Relaxed crystal structures

YbAuBi (P63mc), relaxed in r2SCAN+rVV10:
{"group": "P6_3mc", "cell": {"a": 4.769, "c": 7.71}, "sites": [["Yb", "2a", 0, 0, 0], ["Au", "2b", "1/3", "2/3", 0.1679], ["Bi", "2b", "1/3", "2/3", 0.7754]]}

BaAuBi (F-43m), relaxed in r2SCAN+rVV10:
{"group": "F-43m", "cell": {"a": 7.34}, "sites": [["Ba", "4a", 0, 0, 0], ["Au", "4c", 0.25, 0.25, 0.25], ["Bi", "4b", 0.5, 0.5, 0.5]]}

CsAuBi (Imma), relaxed in r2SCAN+rVV10:
{"group": "Imma", "cell": {"a": 6.359, "b": 7.109, "c": 9.626}, "sites": [["Cs", "4e", 0, 0.25, 0.3833], ["Au", "4a", 0, 0, 0], ["Bi", "4e", 0, 0.25, 0.7866]]}

CsAuHg (Imm2), relaxed in r2SCAN+rVV10:
{"group": "Imm2", "cell": {"a": 6.696, "b": 6.255, "c": 8.785}, "sites": [["Cs", "2a", 0, 0, 0.5], ["Cs", "2b", 0, 0.5, 0.2629], ["Au", "4c", 0.2204, 0, 0.126], ["Hg", "4d", 0, 0.2605, 0.8653]]}

CsNaAu (P-3m1), relaxed in r2SCAN+rVV10:
{"group": "P-3m1", "cell": {"a": 4.901, "c": 12.934}, "sites": [["Na", "1a", 0, 0, 0], ["Na", "1b", 0, 0, 0.5], ["Au", "2d", "1/3", "2/3", 0.0444], ["Cs", "2d", "1/3", "2/3", 0.7724]]}

CsAuHg (Cmcm), relaxed in r2SCAN+rVV10:
{"group": "Cmcm", "cell": {"a": 6.541, "b": 9.477, "c": 6.836}, "sites": [["Hg", "4a", 0, 0, 0], ["Au", "4c", 0, 0.2539, 0.25], ["Cs", "4c", 0, 0.6334, 0.25]]}

HfAuGa (F-43m), relaxed in HSE06:
{"group": "F-43m", "cell": {"a": 6.234}, "sites": [["Hf", "4a", 0, 0, 0], ["Au", "4c", 0.25, 0.25, 0.25], ["Ga", "4b", 0.5, 0.5, 0.5]]}

ZrAuGa (F-43m), relaxed in HSE06:
{"group": "F-43m", "cell": {"a": 6.258}, "sites": [["Zr", "4a", 0, 0, 0], ["Au", "4c", 0.25, 0.25, 0.25], ["Ga", "4b", 0.5, 0.5, 0.5]]}

HfAuAl (F-43m), relaxed in r2SCAN+rVV10:
{"group": "F-43m", "cell": {"a": 6.232}, "sites": [["Hf", "4a", 0, 0, 0], ["Au", "4c", 0.25, 0.25, 0.25], ["Al", "4b", 0.5, 0.5, 0.5]]}

HfAuAl (F-43m), relaxed in HSE06:
{"group": "F-43m", "cell": {"a": 6.253}, "sites": [["Hf", "4a", 0, 0, 0], ["Au", "4c", 0.25, 0.25, 0.25], ["Al", "4b", 0.5, 0.5, 0.5]]}
